Relaxed point defects in Mg5InAl9Te20 (I-4)

Each is one defect in a periodic cell, named by the atoms that it adds and removes. Nearby atoms may have rearranged, and its site needn't be the most stable one. Unless it was free, the lattice is the bulk crystal's, which may come from another functional.

Mg in place of one Te atom (Al18In2Mg11Te39, charge +1, atomic moments summing to 0.4 μB), relaxed in r2SCAN+rVV10:
70
Lattice="0 0 11.8252 13.8852 0 0 0 13.8852 0" pbc="T T T"
Mg 10.965 5.657 0.021
Al 4.247 12.517 0.033
In 6.28 7.371 0.688
Te 3.39 3.414 1.351
Te 13.214 4.791 1.548
Te 10.481 10.349 1.518
Te 11.728 0.782 1.573
Te 7.722 2.014 1.596
Te 0.605 9.152 1.596
Te 6.28 12.011 1.612
Te 2.188 13.099 1.584
Te 8.862 6.416 1.696
Mg 4.348 5.819 2.456
Al 5.883 9.627 2.706
Al 8.415 4.19 2.906
Al 13.835 6.96 2.88
Al 11.099 12.488 2.924
Al 2.783 1.364 2.967
Te 3.607 10.202 4.066
Te 0.602 2.122 4.172
Te 13.274 11.761 4.211
Te 4.986 0.81 4.264
Te 10.526 3.559 4.345
Te 2.161 6.343 4.273
Te 11.742 7.578 4.327
Te 7.929 9.127 4.323
Te 8.972 13.144 4.338
Te 6.249 4.828 4.372
Mg 4.255 12.397 5.743
Al 2.906 8.403 5.831
Mg 9.699 1.426 5.947
Al 5.487 2.767 5.933
Mg 1.376 4.136 5.912
Al 11.091 5.59 5.927
Al 8.394 11.14 5.941
In 0.01 13.878 5.916
Mg 7.044 7.075 5.956
Mg 12.477 9.731 5.964
Te 0.883 8.959 7.423
Te 7.511 2.252 7.519
Te 3.516 3.391 7.524
Te 13.116 4.969 7.494
Te 4.814 7.736 7.485
Te 6.344 11.722 7.469
Te 2.224 13.228 7.508
Te 11.778 0.615 7.626
Te 9.106 6.163 7.567
Te 10.334 10.496 7.597
Al 6.939 0.018 8.819
Al 12.436 2.823 8.876
Al 4.222 5.554 8.872
Al 1.531 11.081 8.86
Al 9.619 8.349 8.989
Te 4.772 0.604 10.192
Te 0.75 2.164 10.174
Te 10.284 3.464 10.25
Te 1.981 6.184 10.168
Te 11.881 7.731 10.212
Te 13.211 11.716 10.168
Te 9.133 13.348 10.168
Te 7.437 9.014 10.309
Te 3.701 10.455 10.281
Te 6.307 5.17 10.355
Mg 5.727 2.798 11.613
Al 1.284 4.195 11.727
Mg 2.602 8.366 11.706
Mg 8.345 11.188 11.725
Al 9.726 1.426 11.811
Al 12.49 9.75 11.771
Mg 0.007 13.884 11.808

Mg in place of one Te atom (Al18In2Mg11Te39, charge +3, atomic moments summing to 0.3 μB), relaxed in r2SCAN+rVV10:
70
Lattice="0 0 11.8252 13.8852 0 0 0 13.8852 0" pbc="T T T"
Mg 13.861 0.024 0.024
Al 9.743 1.394 0.002
Al 12.439 9.814 0.002
Te 3.403 3.346 1.352
Te 6.229 12.033 1.468
Te 11.715 0.796 1.614
Te 7.748 1.989 1.64
Te 13.296 4.754 1.615
Te 0.603 9.185 1.574
Te 10.437 10.307 1.587
Te 2.141 13.056 1.581
Te 9.09 6.441 1.722
Al 13.79 7.005 2.841
Al 8.495 4.147 2.868
Al 11.083 12.484 2.925
Al 2.766 1.281 2.987
Mg 4.004 5.114 3.318
Al 5.868 10.891 3.823
Te 0.59 2.121 4.139
Te 3.294 10.363 4.234
Te 13.297 11.788 4.156
Te 4.986 0.764 4.27
Te 10.578 3.543 4.324
Te 11.702 7.587 4.316
Te 7.789 9.15 4.267
Te 8.928 13.115 4.284
Te 6.429 4.798 4.497
Te 1.961 6.446 4.492
In 13.847 0.008 5.891
Mg 9.719 1.369 5.873
Al 5.561 2.672 5.95
Al 11.121 5.566 5.903
Mg 12.537 9.756 5.886
Al 8.432 11.116 5.913
Mg 4.182 12.47 5.922
Mg 1.247 4.084 5.966
Mg 7.028 7.166 6.014
Al 2.839 8.525 5.996
Te 3.509 3.36 7.413
Te 7.577 2.124 7.491
Te 9.162 6.251 7.526
Te 4.796 7.758 7.536
Te 10.476 10.661 7.504
Te 6.388 11.67 7.503
Te 11.745 0.614 7.613
Te 13.067 4.984 7.555
Te 0.806 9.029 7.569
Te 2.13 13.399 7.57
Al 4.14 5.53 8.738
Al 9.844 8.474 8.768
Al 12.401 2.805 8.882
Al 1.464 11.241 8.864
Al 6.968 13.836 8.866
Te 6.289 4.712 9.995
Te 7.571 9.11 9.994
Te 4.748 0.584 10.138
Te 1.988 6.061 10.125
Te 0.726 2.145 10.182
Te 11.917 7.777 10.245
Te 3.642 10.513 10.186
Te 13.142 11.774 10.219
Te 9.161 13.302 10.209
Te 10.256 3.457 10.272
Mg 1.952 8.587 11.108
In 7.533 6.722 11.314
Mg 5.722 2.611 11.712
Al 1.285 4.15 11.732
Mg 11.192 5.581 11.815
Mg 8.362 11.149 11.784
Al 4.158 12.52 11.821

Mg in place of one Te atom (Al18In2Mg11Te39, charge -1, atomic moments summing to 0.3 μB), relaxed in r2SCAN+rVV10:
70
Lattice="0 0 11.8252 13.8852 0 0 0 13.8852 0" pbc="T T T"
Mg 11.038 5.625 0.027
Al 4.231 12.382 0.056
In 6.299 7.002 0.157
Mg 3.03 8.131 0.206
Te 3.479 3.683 1.488
Te 13.291 4.823 1.55
Te 0.661 9.128 1.507
Te 11.717 0.781 1.587
Te 7.714 2.04 1.589
Te 8.906 6.398 1.579
Te 10.453 10.309 1.554
Te 2.211 13.201 1.566
Te 6.056 11.494 1.684
Mg 4.439 6.654 2.508
Al 2.846 1.489 2.901
Al 8.42 4.242 2.87
Al 13.864 7.021 2.877
Al 11.082 12.469 2.911
Al 5.303 9.22 3.1
Te 4.988 0.796 4.246
Te 0.629 2.126 4.154
Te 13.294 11.779 4.161
Te 10.532 3.565 4.307
Te 6.237 4.877 4.308
Te 11.708 7.588 4.275
Te 8.944 13.13 4.289
Te 2.121 6.429 4.355
Te 7.743 9.16 4.36
Te 3.285 10.46 4.422
Mg 9.725 1.399 5.875
Al 5.535 2.793 5.851
Mg 1.375 4.169 5.874
Al 11.122 5.589 5.882
Mg 12.491 9.736 5.891
Al 8.384 11.126 5.922
In 0.04 13.873 5.905
Mg 7.017 7.06 5.961
Al 2.744 8.467 5.978
Mg 4.2 12.559 5.951
Te 7.546 2.169 7.443
Te 3.505 3.31 7.424
Te 13.126 4.972 7.488
Te 9.163 6.184 7.518
Te 4.75 7.687 7.479
Te 10.395 10.558 7.53
Te 6.357 11.733 7.495
Te 11.788 0.641 7.603
Te 0.716 8.943 7.565
Te 2.121 13.277 7.685
Al 4.186 5.463 8.801
Al 6.956 0.003 8.855
Al 12.47 2.83 8.885
Al 9.719 8.385 8.891
Al 1.433 11.06 8.956
Te 6.4 4.839 9.975
Te 2.043 6.22 10.149
Te 7.531 8.967 10.141
Te 0.779 2.215 10.223
Te 10.303 3.438 10.244
Te 11.906 7.73 10.219
Te 13.127 11.751 10.246
Te 4.816 0.537 10.295
Te 3.579 10.369 10.322
Te 9.088 13.271 10.278
Mg 5.643 2.819 11.674
Mg 0.014 0.036 11.822
Al 9.714 1.413 11.823
Al 1.396 4.269 11.751
Al 12.488 9.733 11.816
Mg 8.23 11.044 11.809

Al in place of one Te atom (Al19In2Mg10Te39, charge +1), relaxed in r2SCAN+rVV10:
70
Lattice="0 0 11.8252 13.8852 0 0 0 13.8852 0" pbc="T T T"
Mg 11.074 5.597 0.004
Al 4.173 12.403 0.076
In 6.448 6.734 0.26
Te 3.454 3.586 1.532
Te 11.715 0.777 1.592
Te 7.734 2.057 1.599
Te 13.295 4.82 1.569
Te 8.986 6.428 1.64
Te 0.604 9.222 1.566
Te 10.427 10.325 1.56
Te 2.145 13.106 1.593
Te 6.069 11.545 1.671
Al 5.019 6.983 2.671
Al 2.801 1.412 2.887
Al 8.47 4.234 2.875
Al 0.052 7.003 2.854
Al 11.059 12.484 2.93
Al 5.447 9.494 3.309
Te 0.602 2.119 4.118
Te 2.368 6.481 4.136
Te 4.998 0.81 4.201
Te 13.229 11.768 4.231
Te 10.543 3.559 4.331
Te 6.275 4.976 4.284
Te 11.815 7.576 4.3
Te 8.926 13.148 4.319
Te 7.833 9.174 4.417
Te 3.3 10.488 4.44
Mg 1.418 4.226 5.721
Al 5.473 2.804 5.815
In 13.87 0.032 5.894
Mg 9.702 1.42 5.915
Al 11.164 5.579 5.892
Mg 7.077 7.081 6.044
Al 2.786 8.439 5.95
Mg 12.444 9.732 5.976
Al 8.391 11.187 5.99
Mg 4.232 12.627 5.964
Te 7.487 2.219 7.43
Te 3.47 3.358 7.381
Te 13.194 4.964 7.44
Te 9.192 6.129 7.544
Te 4.775 7.707 7.501
Te 0.76 8.924 7.549
Te 6.344 11.737 7.537
Te 11.764 0.644 7.624
Te 10.332 10.512 7.627
Te 2.104 13.342 7.624
Al 4.215 5.468 8.776
Al 1.439 11.124 8.85
Al 6.916 0.041 8.865
Al 12.507 2.831 8.867
Al 9.644 8.32 8.962
Te 6.389 4.782 10.032
Te 2.035 6.05 10.15
Te 0.79 2.157 10.219
Te 10.329 3.431 10.231
Te 11.892 7.735 10.229
Te 3.64 10.463 10.177
Te 13.132 11.739 10.189
Te 4.758 0.537 10.295
Te 7.43 8.861 10.272
Te 9.055 13.292 10.262
Mg 2.266 8.447 11.378
Mg 5.594 2.745 11.741
Mg 13.869 0.002 11.813
Al 9.727 1.412 11.821
Al 1.393 4.132 11.819
Al 12.428 9.773 11.794
Mg 8.234 11.046 11.784

Al in place of one Te atom (Al19In2Mg10Te39, charge +3), relaxed in r2SCAN+rVV10:
70
Lattice="0 0 11.8252 13.8852 0 0 0 13.8852 0" pbc="T T T"
Mg 11.045 5.601 0.019
Al 4.135 12.546 0.002
In 6.515 6.763 0.395
Te 3.478 3.519 1.405
Te 6.242 12.042 1.515
Te 11.733 0.773 1.578
Te 7.757 1.993 1.603
Te 13.282 4.784 1.568
Te 0.582 9.213 1.582
Te 10.455 10.315 1.567
Te 2.152 13.176 1.585
Te 8.976 6.391 1.763
Al 4.581 5.81 2.411
Al 0.035 6.977 2.823
Al 8.49 4.135 2.918
Al 11.095 12.483 2.92
Al 2.795 1.407 3.003
Al 5.735 10.353 3.353
Te 0.591 2.147 4.149
Te 2.366 6.399 4.138
Te 3.343 10.427 4.245
Te 13.256 11.769 4.233
Te 5 0.797 4.258
Te 6.262 4.818 4.339
Te 11.844 7.547 4.318
Te 7.796 9.166 4.28
Te 8.965 13.137 4.342
Te 10.575 3.512 4.358
Mg 1.391 4.187 5.831
In 13.845 0.027 5.905
Al 5.478 2.739 5.929
Al 11.149 5.56 5.906
Al 2.901 8.405 5.898
Mg 4.181 12.583 5.95
Mg 9.713 1.404 5.969
Mg 7.018 7.067 5.959
Mg 12.46 9.73 5.97
Al 8.411 11.167 5.971
Te 7.509 2.227 7.501
Te 3.482 3.377 7.463
Te 13.163 4.984 7.486
Te 9.119 6.137 7.49
Te 4.834 7.754 7.516
Te 0.85 8.936 7.45
Te 6.338 11.7 7.488
Te 10.301 10.445 7.619
Te 2.107 13.336 7.603
Te 11.775 0.624 7.663
Al 6.934 0.004 8.834
Al 4.22 5.516 8.802
Al 1.48 11.112 8.833
Al 12.485 2.835 8.878
Al 9.588 8.276 8.989
Te 6.391 4.878 10.113
Te 4.738 0.6 10.165
Te 0.798 2.171 10.198
Te 10.308 3.448 10.241
Te 2.039 6.14 10.153
Te 11.862 7.712 10.217
Te 3.682 10.507 10.21
Te 13.162 11.699 10.165
Te 9.098 13.296 10.2
Te 7.375 8.87 10.361
Mg 2.289 8.517 11.425
Mg 5.735 2.687 11.651
Al 1.324 4.199 11.74
Mg 8.358 11.073 11.731
Mg 13.854 0 11.774
Al 9.753 1.397 11.798
Al 12.428 9.749 11.775

Al in place of one Te atom (Al19In2Mg10Te39, charge +5), relaxed in r2SCAN+rVV10:
70
Lattice="0 0 11.8252 13.8852 0 0 0 13.8852 0" pbc="T T T"
Al 1.345 4.308 0.049
Mg 2.727 8.333 0.02
Te 3.506 3.655 1.446
Te 6.157 11.674 1.498
Te 11.75 0.876 1.589
Te 13.255 4.809 1.645
Te 9.078 6.447 1.586
Te 0.608 9.155 1.595
Te 10.507 10.242 1.592
Te 2.157 13.075 1.623
Te 4.775 7.492 1.739
Al 2.717 1.505 2.665
Al 11.208 12.451 2.726
Al 13.875 7.002 2.965
Al 5.466 9.563 3.138
Al 8.543 4.761 3.406
Al 6.732 13.331 3.39
Te 0.695 2.147 4.171
Te 13.263 11.814 4.176
Te 10.625 3.594 4.323
Te 6.131 4.824 4.288
Te 2.18 6.379 4.291
Te 11.703 7.604 4.323
Te 7.773 9.07 4.274
Te 3.288 10.406 4.284
Te 4.811 0.831 4.416
Te 9.1 13.125 4.423
In 0.09 0.015 5.872
Mg 1.399 4.245 5.864
Al 2.703 8.381 5.89
Mg 12.523 9.732 5.895
Al 5.689 2.9 6.024
Al 11.209 5.644 5.969
Mg 6.939 6.995 6.005
Al 8.352 10.951 5.981
Mg 9.815 1.594 6.051
Mg 4.043 12.365 6.062
Te 6.347 11.719 7.44
Te 3.58 3.446 7.501
Te 13.221 5.061 7.533
Te 9.142 6.165 7.514
Te 4.76 7.899 7.451
Te 0.761 8.984 7.528
Te 10.399 10.549 7.51
Te 11.881 0.653 7.606
Te 7.624 2.219 7.584
Te 2.114 13.375 7.712
Al 12.595 2.874 8.804
Al 4.205 5.732 8.767
Al 6.998 13.866 8.79
Al 9.746 8.357 8.854
Al 1.425 11.118 8.904
Te 6.321 4.86 10.044
Te 10.353 3.462 10.142
Te 7.503 9.05 10.055
Te 9.146 13.17 10.147
Te 2.008 6.218 10.174
Te 11.921 7.73 10.179
Te 3.623 10.433 10.233
Te 13.112 11.743 10.222
Te 4.948 0.506 10.289
Te 0.836 2.262 10.28
Mg 4.234 3.106 10.646
Al 10.28 1.21 11.341
Mg 8.51 10.985 11.717
Mg 0.069 0.013 11.764
Mg 11.202 5.587 11.803
In 6.839 6.958 11.798
Al 12.538 9.705 11.783
Al 4.032 12.488 11.753

Al in place of one Te atom (Al19In2Mg10Te39, charge -3), relaxed in r2SCAN+rVV10:
70
Lattice="0 0 11.8252 13.8852 0 0 0 13.8852 0" pbc="T T T"
In 6.907 6.918 0.017
Al 4.135 12.463 0.038
Mg 2.676 8.217 0.132
Al 12.51 9.611 0.077
Mg 8.327 11.103 0.103
Mg 11.19 5.236 0.242
Te 3.645 3.662 1.279
Te 11.691 0.709 1.474
Te 7.729 1.957 1.633
Al 13.438 4.73 1.593
Te 2.125 13.23 1.552
Te 9.036 6.306 1.714
Te 0.592 9.119 1.72
Te 10.502 10.307 1.651
Te 6.134 11.887 1.669
Te 4.817 7.507 1.788
Al 2.636 1.723 2.655
Al 8.349 4.139 2.996
Al 0.047 6.781 2.973
Al 5.493 9.721 3.024
Al 11.198 12.482 2.996
Te 0.312 2.76 3.352
Te 4.595 0.869 4.282
Te 6.168 4.754 4.34
Te 7.727 9.106 4.298
Te 8.963 13.113 4.305
Te 10.503 3.557 4.38
Te 11.813 7.635 4.418
Te 3.327 10.351 4.359
Te 13.331 12.155 4.403
Te 2.221 6.324 4.464
Mg 1.261 3.957 5.719
Al 5.445 2.753 5.885
Al 11.154 5.618 5.925
Mg 6.977 6.937 5.906
Mg 12.63 9.904 5.862
Al 8.392 11.101 5.898
Mg 4.067 12.524 5.938
In 0.315 0.833 6.048
Mg 9.769 1.359 5.975
Al 2.8 8.323 5.982
Te 7.468 2.076 7.427
Te 6.317 11.677 7.407
Te 3.466 3.398 7.458
Te 13.104 4.828 7.482
Te 9.136 6.194 7.519
Te 4.867 7.774 7.528
Te 0.759 8.862 7.543
Te 10.392 10.508 7.506
Te 11.731 0.517 7.685
Te 2.131 13.061 7.758
Al 4.168 5.567 8.79
Al 6.911 13.798 8.828
Al 12.356 2.708 8.903
Al 9.798 8.344 8.907
Al 1.482 10.933 8.981
Te 6.397 4.858 10.01
Te 0.748 2.156 10.111
Te 2.043 6.202 10.137
Te 4.789 0.54 10.22
Te 10.156 3.4 10.204
Te 7.596 9.068 10.172
Te 13.141 11.569 10.263
Te 9.039 13.209 10.252
Te 11.842 7.573 10.371
Te 3.626 10.336 10.409
Mg 5.735 2.702 11.665
Mg 13.874 13.879 11.677
Al 9.678 1.367 11.781
Al 1.37 4.211 11.783

Al in place of one Te atom (Al19In2Mg10Te39, charge +2, atomic moments summing to 0.4 μB), relaxed in r2SCAN+rVV10:
70
Lattice="0 0 11.8252 13.8852 0 0 0 13.8852 0" pbc="T T T"
Mg 11.086 5.598 0.002
Al 4.145 12.423 0.066
In 6.649 6.806 0.228
Te 3.474 3.652 1.538
Te 11.713 0.778 1.594
Te 7.745 2.044 1.604
Te 13.295 4.812 1.57
Te 0.604 9.235 1.564
Te 10.425 10.331 1.573
Te 6.081 11.562 1.634
Te 2.153 13.149 1.611
Te 9.032 6.436 1.726
Al 4.92 6.772 2.691
Al 0.06 7.002 2.83
Al 2.807 1.458 2.912
Al 8.472 4.201 2.903
Al 11.059 12.493 2.939
Al 5.477 9.514 3.204
Te 0.593 2.139 4.121
Te 5.005 0.808 4.197
Te 2.365 6.459 4.168
Te 13.238 11.778 4.222
Te 10.548 3.539 4.347
Te 6.286 4.943 4.329
Te 11.843 7.557 4.308
Te 8.907 13.148 4.317
Te 7.793 9.131 4.384
Te 3.309 10.406 4.364
Mg 1.409 4.197 5.77
In 13.86 0.042 5.886
Mg 9.691 1.411 5.944
Al 5.462 2.773 5.85
Al 11.168 5.565 5.9
Mg 4.227 12.58 5.901
Al 2.794 8.42 5.968
Mg 12.457 9.739 5.958
Al 8.357 11.182 5.964
Mg 7.069 7.066 6.074
Te 3.474 3.345 7.421
Te 7.478 2.248 7.471
Te 13.189 4.971 7.46
Te 4.78 7.712 7.528
Te 0.764 8.93 7.547
Te 6.329 11.746 7.523
Te 11.77 0.643 7.634
Te 9.191 6.125 7.554
Te 10.314 10.508 7.582
Te 2.124 13.333 7.571
Al 4.189 5.48 8.791
Al 1.437 11.146 8.832
Al 6.906 0.047 8.872
Al 12.51 2.832 8.878
Al 9.668 8.324 8.938
Te 6.354 4.801 10.098
Te 2.004 6.052 10.138
Te 0.801 2.147 10.221
Te 10.326 3.442 10.234
Te 11.889 7.744 10.238
Te 7.443 8.911 10.245
Te 3.63 10.482 10.171
Te 13.128 11.742 10.184
Te 9.064 13.31 10.242
Te 4.743 0.547 10.291
Mg 2.157 8.491 11.287
Mg 13.866 0 11.817
Al 9.738 1.419 11.817
Mg 5.594 2.717 11.777
Al 1.389 4.138 11.811
Al 12.422 9.785 11.801
Mg 8.28 11.087 11.774

Al in place of one Te atom (Al19In2Mg10Te39, charge +4, atomic moments summing to 0.4 μB), loosely relaxed in r2SCAN+rVV10:
70
Lattice="0 0 11.8252 13.8852 0 0 0 13.8852 0" pbc="T T T"
Mg 2.75 8.342 0.015
Al 1.351 4.319 0.05
Te 3.498 3.658 1.444
Te 6.177 11.728 1.451
Te 11.763 0.858 1.578
Te 13.261 4.822 1.646
Te 9.057 6.441 1.588
Te 0.62 9.157 1.587
Te 10.509 10.253 1.583
Te 2.187 13.103 1.615
Te 4.776 7.493 1.749
Al 2.755 1.511 2.726
Al 11.203 12.448 2.769
Al 13.882 7.013 2.965
Al 5.484 9.65 3.03
Al 8.519 4.747 3.408
Al 6.5 12.67 3.966
Te 0.662 2.148 4.159
Te 13.308 11.809 4.161
Te 10.609 3.585 4.321
Te 6.123 4.843 4.307
Te 2.183 6.39 4.296
Te 11.704 7.606 4.315
Te 7.768 9.119 4.25
Te 3.312 10.428 4.275
Te 4.827 0.881 4.393
Te 9.134 13.147 4.39
In 0.084 0.016 5.874
Mg 1.389 4.236 5.853
Al 2.73 8.408 5.877
Mg 12.539 9.742 5.877
Al 8.431 11.025 5.93
Mg 9.786 1.539 6.018
Al 5.655 2.873 6.004
Al 11.201 5.637 5.954
Mg 6.953 7.041 5.973
Mg 4.044 12.472 6.007
Te 4.776 7.913 7.448
Te 6.38 11.776 7.38
Te 3.569 3.471 7.506
Te 13.212 5.065 7.524
Te 9.139 6.171 7.499
Te 0.772 8.982 7.51
Te 10.423 10.529 7.51
Te 11.87 0.664 7.605
Te 7.619 2.245 7.567
Te 2.107 13.373 7.713
Al 7.004 0.014 8.787
Al 12.589 2.879 8.803
Al 4.204 5.747 8.76
Al 9.765 8.348 8.85
Al 1.424 11.115 8.896
Te 6.31 4.857 10.038
Te 7.525 9.053 10.042
Te 9.142 13.156 10.13
Te 4.927 0.51 10.25
Te 10.35 3.45 10.154
Te 2.003 6.233 10.169
Te 11.928 7.713 10.193
Te 3.616 10.449 10.224
Te 13.123 11.74 10.23
Te 0.831 2.272 10.282
Mg 4.204 3.101 10.634
Al 10.282 1.182 11.341
Mg 8.471 10.998 11.742
Mg 0.092 0.009 11.776
Mg 11.186 5.578 11.82
In 6.821 6.967 11.783
Al 12.534 9.706 11.789
Al 4.076 12.488 11.764

Al in place of one Te atom (Al19In2Mg10Te39, charge -2, atomic moments summing to 0.3 μB), relaxed in r2SCAN+rVV10:
70
Lattice="0 0 11.8252 13.8852 0 0 0 13.8852 0" pbc="T T T"
In 6.942 6.921 0.005
Al 4.143 12.459 0.035
Mg 2.702 8.195 0.144
Al 12.504 9.649 0.067
Mg 8.328 11.118 0.08
Mg 11.258 5.412 0.214
Te 3.567 3.671 1.265
Te 11.692 0.701 1.497
Te 7.71 1.967 1.639
Te 10.496 10.307 1.639
Te 2.128 13.221 1.558
Al 13.618 4.711 1.667
Te 9.068 6.313 1.731
Te 0.574 9.082 1.707
Te 6.142 11.887 1.662
Te 4.857 7.494 1.786
Al 2.659 1.694 2.67
Al 8.348 4.14 2.995
Al 13.801 6.858 3.04
Al 5.506 9.722 3.019
Al 11.193 12.468 3.01
Te 0.345 2.737 3.427
Te 4.629 0.871 4.28
Te 6.162 4.766 4.325
Te 7.726 9.107 4.315
Te 3.323 10.355 4.329
Te 8.956 13.105 4.297
Te 10.521 3.56 4.353
Te 2.144 6.328 4.418
Te 13.345 12.123 4.384
Te 11.716 7.659 4.454
Mg 1.272 3.981 5.766
Mg 9.759 1.355 5.945
Al 5.476 2.761 5.883
Al 11.121 5.597 5.944
Mg 6.965 6.939 5.911
Al 2.774 8.332 5.942
Mg 12.619 9.924 5.889
Al 8.386 11.106 5.908
Mg 4.084 12.513 5.923
In 0.301 0.766 6.049
Te 7.496 2.104 7.441
Te 6.321 11.688 7.423
Te 3.481 3.382 7.453
Te 13.09 4.835 7.493
Te 9.112 6.169 7.541
Te 4.824 7.756 7.502
Te 0.753 8.853 7.53
Te 10.382 10.508 7.524
Te 11.7 0.511 7.676
Te 2.146 13.044 7.747
Al 4.158 5.555 8.79
Al 6.916 13.82 8.831
Al 12.35 2.695 8.878
Al 9.782 8.334 8.898
Al 1.486 10.921 8.975
Te 0.756 2.082 10.043
Te 6.388 4.857 10.019
Te 2.017 6.188 10.136
Te 4.783 0.544 10.221
Te 7.589 9.068 10.156
Te 13.145 11.587 10.248
Te 10.261 3.443 10.315
Te 11.892 7.612 10.327
Te 9.054 13.241 10.25
Te 3.617 10.324 10.418
Al 1.349 4.108 11.646
Mg 5.703 2.716 11.677
Mg 13.868 13.86 11.7
Al 9.675 1.372 11.814

In in place of one Te atom (Al18In3Mg10Te39, charge +3), relaxed in r2SCAN+rVV10:
70
Lattice="0 0 11.8252 13.8852 0 0 0 13.8852 0" pbc="T T T"
Al 9.737 1.41 0.001
Mg 11.095 5.587 0.033
In 6.915 6.774 0.049
Al 4.106 12.521 0.022
Te 3.432 3.469 1.44
Te 6.212 11.995 1.531
Te 11.716 0.775 1.6
Te 7.747 2.004 1.632
Te 13.284 4.779 1.601
Te 0.578 9.199 1.609
Te 10.437 10.304 1.6
Te 2.132 13.13 1.619
Te 9.035 6.399 1.807
In 4.634 6.11 2.175
Al 0.012 6.974 2.878
Al 11.079 12.483 2.938
Al 2.777 1.376 3.018
Al 8.465 4.129 2.978
Al 5.708 10.331 3.397
Te 0.574 2.133 4.165
Te 2.27 6.405 4.229
Te 13.254 11.778 4.231
Te 4.988 0.775 4.273
Te 11.788 7.548 4.33
Te 7.775 9.153 4.326
Te 3.322 10.417 4.299
Te 8.94 13.136 4.34
Te 10.589 3.511 4.368
Te 6.278 4.814 4.372
Mg 1.37 4.181 5.846
In 13.825 0.031 5.92
Al 5.484 2.744 5.913
Al 11.155 5.55 5.926
Al 2.847 8.384 5.94
Mg 12.479 9.729 5.949
Mg 9.709 1.4 5.966
Mg 7.001 7.029 5.993
Al 8.411 11.173 5.982
Mg 4.168 12.581 5.982
Te 7.499 2.198 7.5
Te 3.471 3.341 7.456
Te 13.158 4.98 7.516
Te 9.142 6.166 7.513
Te 4.803 7.728 7.54
Te 0.819 8.944 7.506
Te 6.341 11.701 7.507
Te 10.361 10.523 7.595
Te 2.087 13.35 7.62
Te 11.75 0.618 7.675
Al 4.186 5.485 8.782
Al 6.922 0 8.865
Al 12.462 2.828 8.892
Al 9.698 8.333 8.911
Al 1.46 11.135 8.852
Te 6.368 4.759 10.06
Te 4.723 0.579 10.194
Te 0.766 2.145 10.206
Te 2.051 6.079 10.197
Te 11.887 7.725 10.249
Te 7.458 8.975 10.209
Te 3.659 10.493 10.216
Te 13.148 11.71 10.202
Te 9.095 13.31 10.222
Te 10.292 3.452 10.262
Mg 2.159 8.526 11.343
Mg 5.666 2.649 11.736
Mg 13.849 -0.001 11.814
Al 1.321 4.137 11.781
Al 12.427 9.762 11.818
Mg 8.372 11.106 11.767

In in place of one Te atom (Al18In3Mg10Te39, charge -3), relaxed in r2SCAN+rVV10:
70
Lattice="0 0 11.8252 13.8852 0 0 0 13.8852 0" pbc="T T T"
In 6.876 6.925 0.022
Al 4.138 12.447 0.035
Mg 2.656 8.197 0.144
Al 12.505 9.622 0.078
Mg 8.328 11.099 0.116
Mg 11.057 5.274 0.157
Te 3.648 3.636 1.287
Te 11.705 0.718 1.471
In 13.352 4.791 1.507
Te 2.128 13.21 1.546
Te 7.743 1.965 1.632
Te 9.005 6.332 1.726
Te 0.588 9.151 1.724
Te 10.509 10.315 1.661
Te 6.131 11.88 1.674
Te 4.796 7.497 1.803
Al 2.647 1.69 2.668
Al 8.355 4.145 2.997
Al 0.03 6.844 3.023
Al 5.485 9.715 3.026
Al 11.215 12.492 3
Te 0.347 2.709 3.394
Te 4.622 0.849 4.28
Te 6.17 4.748 4.339
Te 7.726 9.113 4.295
Te 8.97 13.121 4.292
Te 10.51 3.575 4.385
Te 11.791 7.679 4.448
Te 3.326 10.347 4.367
Te 13.342 12.171 4.42
Te 2.211 6.332 4.468
Mg 1.268 3.963 5.725
Al 5.452 2.741 5.879
Al 11.158 5.635 5.935
Mg 6.984 6.937 5.894
Mg 12.638 9.936 5.896
Al 8.396 11.113 5.888
Mg 4.082 12.514 5.937
Mg 9.768 1.369 5.966
Al 2.806 8.323 5.993
In 0.332 0.848 6.094
Te 7.468 2.072 7.426
Te 3.48 3.404 7.448
Te 6.326 11.672 7.406
Te 13.106 4.83 7.487
Te 9.134 6.206 7.522
Te 4.887 7.782 7.522
Te 10.38 10.527 7.514
Te 0.762 8.845 7.556
Te 11.714 0.508 7.68
Te 2.149 13.025 7.76
Al 4.192 5.572 8.774
Al 6.916 13.792 8.827
Al 12.358 2.698 8.888
Al 9.786 8.362 8.907
Al 1.494 10.909 8.995
Te 6.406 4.857 10.017
Te 0.761 2.12 10.068
Te 2.069 6.179 10.131
Te 4.794 0.529 10.221
Te 10.135 3.372 10.161
Te 7.587 9.073 10.182
Te 13.146 11.568 10.255
Te 9.037 13.202 10.262
Te 11.836 7.587 10.358
Te 3.632 10.309 10.424
Mg 5.742 2.692 11.665
Al 1.409 4.155 11.739
Mg 13.882 13.874 11.673
Al 9.687 1.362 11.779
